Relaxed structures: P21/c MoO2(100) on P21/m ZrSe3(001)

3 cells of MoO2(100) on 4 of ZrSe3(001), with [001] along [100]; the film is strained by +3.1% and −3.9% in the plane and +0.1% along its normal. The learned potential PET-MAD placed the film on the substrate, for up to three pairs of terminations. DFT then relaxed up to 6 Å on each side of the interface, with the rest of the substrate held and the rest of the film rigid, and the same atoms of each slab alone.

The interface (36 Mo, 72 O, 72 Se and 24 Zr atoms), relaxed in r2SCAN+rVV10:
204
Lattice="0 5.4177 0 -15.044 0 0 0 0 53.76" pbc="T T F"
Se -14.111 2.155 6.697
Se -10.35 2.155 6.697
Se -6.589 2.155 6.697
Se -2.828 2.155 6.697
Se -14.102 5.232 6.673
Se -10.341 5.232 6.673
Se -6.58 5.232 6.673
Se -2.819 5.232 6.673
Zr -12.226 0.978 8.318
Zr -8.465 0.978 8.318
Zr -4.704 0.978 8.318
Zr -0.943 0.978 8.318
Se -12.223 3.69 9.305
Se -8.462 3.69 9.305
Se -4.701 3.69 9.305
Se -0.94 3.69 9.305
Se -14.105 0.977 10.3
Se -10.344 0.977 10.3
Se -6.583 0.977 10.3
Se -2.822 0.977 10.3
Zr -14.104 3.688 11.286
Zr -10.343 3.688 11.286
Zr -6.582 3.688 11.286
Zr -2.821 3.688 11.286
Se -12.223 2.49 12.891
Se -8.462 2.49 12.891
Se -4.701 2.49 12.891
Se -0.94 2.49 12.891
Se -12.223 4.844 12.948
Se -8.462 4.844 12.948
Se -4.701 4.844 12.948
Se -0.94 4.844 12.948
Se -14.104 1.056 16.128
Se -10.343 1.056 16.128
Se -6.582 1.056 16.128
Se -2.821 1.056 16.128
Se -14.104 3.41 16.185
Se -10.343 3.41 16.185
Se -6.582 3.41 16.185
Se -2.821 3.41 16.185
Zr -12.223 2.211 17.789
Zr -8.462 2.211 17.789
Zr -4.701 2.211 17.789
Zr -0.94 2.211 17.789
Se -12.223 4.924 18.762
Se -8.462 4.924 18.762
Se -4.701 4.924 18.762
Se -0.94 4.924 18.762
Se -14.104 2.209 19.778
Se -10.343 2.209 19.778
Se -6.582 2.209 19.778
Se -2.821 2.209 19.778
Zr -14.104 4.922 20.75
Zr -10.343 4.922 20.75
Zr -6.582 4.922 20.75
Zr -2.821 4.922 20.75
Se -12.223 0.66 22.412
Se -8.462 0.66 22.412
Se -4.701 0.66 22.412
Se -0.94 0.66 22.412
Se -12.223 3.724 22.355
Se -8.462 3.724 22.355
Se -4.701 3.724 22.355
Se -0.94 3.724 22.355
Se -14.104 2.29 25.592
Se -10.343 2.29 25.592
Se -6.582 2.29 25.592
Se -2.821 2.29 25.592
Se -14.104 4.644 25.649
Se -10.343 4.644 25.649
Se -6.582 4.644 25.649
Se -2.821 4.644 25.649
Zr -12.223 3.445 27.253
Zr -8.462 3.445 27.253
Zr -4.701 3.445 27.253
Zr -0.94 3.445 27.253
Se -4.609 0.711 28.162
Se -8.563 0.764 28.154
Se -0.881 0.734 28.324
Se -12.289 0.752 28.322
Se -6.582 3.437 29.157
Se -2.824 3.423 29.239
Se -10.344 3.472 29.233
Se -14.105 3.453 29.292
Zr -6.591 0.724 29.964
Zr -10.383 0.81 30.248
Zr -2.782 0.675 30.253
Zr -14.1 0.755 30.459
Se -4.745 1.905 31.568
Se -8.439 4.958 31.555
Se -8.238 1.89 31.774
Se -4.97 4.989 31.813
Se -1.081 2.041 31.897
Se -12.081 4.885 31.906
Se -12.156 2.164 31.95
Se -1.013 4.785 31.951
O -13.883 0.493 34.115
O -14.349 3.204 34.096
O -9.412 3.202 34.146
O -4.259 3.209 34.139
O -8.909 0.488 34.198
O -3.725 0.478 34.206
Mo -12.989 2.134 34.66
Mo -8.019 2.156 34.74
Mo -0.207 4.847 34.667
Mo -5.164 4.867 34.732
Mo -2.914 2.15 34.779
Mo -10.281 4.853 34.772
O -6.345 1.021 35.148
O -11.409 1.02 35.246
O -1.306 1.024 35.211
O -11.871 3.723 35.206
O -6.827 3.727 35.159
O -1.776 3.734 35.248
O -13.882 1.711 36.383
O -8.868 1.71 36.426
O -3.833 1.71 36.424
O -14.35 4.42 36.386
O -9.369 4.407 36.423
O -4.328 4.411 36.429
Mo -10.433 0.602 36.93
Mo -5.404 0.605 36.891
Mo -0.364 0.593 36.896
Mo -12.825 3.299 36.892
Mo -7.784 3.316 36.892
Mo -2.761 3.317 36.932
O -11.29 2.318 37.649
O -6.255 2.318 37.626
O -1.228 2.304 37.643
O -11.963 5.01 37.643
O -6.938 5.028 37.624
O -1.901 5.029 37.649
O -14.447 0.617 38.732
O -9.443 0.611 38.747
O -4.43 0.612 38.732
O -13.788 3.325 38.731
O -8.763 3.322 38.733
O -3.75 3.319 38.751
Mo -10.317 2.325 39.471
Mo -5.303 2.325 39.471
Mo -0.288 2.325 39.471
Mo -12.904 5.031 39.474
Mo -7.889 5.031 39.474
Mo -2.874 5.031 39.474
O -11.817 1.179 40.023
O -6.803 1.179 40.023
O -1.788 1.179 40.023
O -11.405 3.887 40.027
O -6.391 3.887 40.027
O -1.376 3.887 40.027
O -14.331 1.855 41.126
O -9.316 1.855 41.126
O -4.301 1.855 41.126
O -13.906 4.562 41.125
O -8.891 4.562 41.125
O -3.876 4.562 41.125
Mo -12.826 0.715 41.674
Mo -7.812 0.715 41.674
Mo -2.797 0.715 41.674
Mo -10.395 3.422 41.677
Mo -5.381 3.422 41.677
Mo -0.366 3.422 41.677
O -11.939 2.415 42.446
O -6.924 2.415 42.446
O -1.909 2.415 42.446
O -11.28 5.126 42.445
O -6.266 5.126 42.445
O -1.251 5.126 42.445
O -13.794 0.74 43.523
O -8.78 0.74 43.523
O -3.765 0.74 43.523
O -14.439 3.451 43.523
O -9.424 3.451 43.523
O -4.41 3.451 43.523
Mo -10.282 5.139 44.248
Mo -5.267 5.139 44.248
Mo -0.253 5.139 44.248
Mo -12.938 2.429 44.252
Mo -7.924 2.429 44.252
Mo -2.909 2.429 44.252
O -11.392 1.318 44.784
O -6.378 1.318 44.784
O -1.363 1.318 44.784
O -11.828 4.026 44.781
O -6.813 4.026 44.781
O -1.798 4.026 44.781
O -13.921 2.054 46.005
O -8.906 2.054 46.005
O -3.892 2.054 46.005
O -14.315 4.762 46.001
O -9.3 4.762 46.001
O -4.285 4.762 46.001
Mo -10.506 0.892 46.412
Mo -5.491 0.892 46.412
Mo -0.476 0.892 46.412
Mo -12.711 3.602 46.41
Mo -7.696 3.602 46.41
Mo -2.682 3.602 46.41
O -11.444 2.473 47.142
O -6.43 2.473 47.142
O -1.415 2.473 47.142
O -11.774 5.179 47.145
O -6.76 5.179 47.145
O -1.745 5.179 47.145

The strained slab of P21/c MoO2(100) alone (36 Mo and 72 O atoms), relaxed in r2SCAN+rVV10:
108
Lattice="0 5.4177 0 -15.044 0 0 0 0 26.88" pbc="T T F"
O -13.944 0.578 6.896
O -8.928 0.577 6.896
O -3.914 0.578 6.896
O -14.32 3.286 6.897
O -9.304 3.287 6.896
O -4.291 3.286 6.896
Mo -13.024 2.2 7.633
Mo -8.009 2.2 7.633
Mo -2.995 2.2 7.633
Mo -10.224 4.909 7.634
Mo -5.21 4.909 7.633
Mo -0.195 4.909 7.634
O -11.415 1.048 8.03
O -6.399 1.048 8.029
O -1.384 1.049 8.03
O -11.834 3.758 8.029
O -6.819 3.757 8.028
O -1.804 3.756 8.029
O -8.888 1.75 9.255
O -13.903 1.75 9.255
O -3.873 1.75 9.255
O -14.36 4.459 9.255
O -9.345 4.46 9.255
O -4.331 4.459 9.255
Mo -10.444 0.64 9.775
Mo -5.429 0.64 9.775
Mo -0.414 0.64 9.775
Mo -12.805 3.35 9.774
Mo -7.79 3.349 9.774
Mo -2.775 3.349 9.774
O -11.286 2.336 10.491
O -6.271 2.336 10.491
O -1.256 2.337 10.491
O -11.961 5.044 10.492
O -6.946 5.043 10.492
O -1.931 5.043 10.492
O -14.467 0.643 11.587
O -9.452 0.643 11.586
O -4.438 0.643 11.586
O -13.796 3.351 11.586
O -8.781 3.351 11.586
O -3.766 3.351 11.586
Mo -10.331 2.353 12.333
Mo -5.316 2.353 12.333
Mo -0.301 2.353 12.333
Mo -12.917 5.059 12.336
Mo -7.902 5.059 12.336
Mo -2.888 5.059 12.336
O -11.831 1.207 12.885
O -6.816 1.207 12.885
O -1.801 1.207 12.885
O -11.419 3.915 12.89
O -6.404 3.915 12.89
O -1.389 3.915 12.89
O -14.344 1.883 13.988
O -9.329 1.883 13.988
O -4.315 1.883 13.988
O -13.919 4.59 13.987
O -8.904 4.59 13.987
O -3.89 4.59 13.987
Mo -12.84 0.743 14.537
Mo -7.825 0.743 14.537
Mo -2.81 0.743 14.537
Mo -10.409 3.45 14.539
Mo -5.394 3.45 14.539
Mo -0.379 3.45 14.539
O -11.952 2.443 15.309
O -6.937 2.443 15.309
O -1.923 2.443 15.309
O -11.294 5.154 15.308
O -6.279 5.154 15.308
O -1.264 5.154 15.308
O -13.808 0.768 16.385
O -8.793 0.768 16.385
O -3.778 0.768 16.385
O -14.452 3.479 16.385
O -9.438 3.479 16.385
O -4.423 3.479 16.385
Mo -12.952 2.457 17.114
Mo -7.937 2.457 17.114
Mo -2.922 2.457 17.114
Mo -10.295 5.167 17.11
Mo -5.281 5.167 17.11
Mo -0.266 5.167 17.11
O -11.406 1.347 17.647
O -6.391 1.347 17.647
O -1.376 1.347 17.647
O -11.841 4.054 17.643
O -6.826 4.054 17.643
O -1.812 4.054 17.643
O -13.934 2.082 18.868
O -8.92 2.082 18.868
O -3.905 2.082 18.868
O -14.328 4.79 18.863
O -9.313 4.79 18.863
O -4.299 4.79 18.863
Mo -10.519 0.92 19.274
Mo -5.504 0.92 19.274
Mo -0.49 0.92 19.274
Mo -12.724 3.63 19.273
Mo -7.71 3.63 19.273
Mo -2.695 3.63 19.273
O -11.458 2.501 20.004
O -6.443 2.501 20.004
O -1.429 2.501 20.004
O -11.788 5.207 20.008
O -6.773 5.207 20.008
O -1.758 5.207 20.008
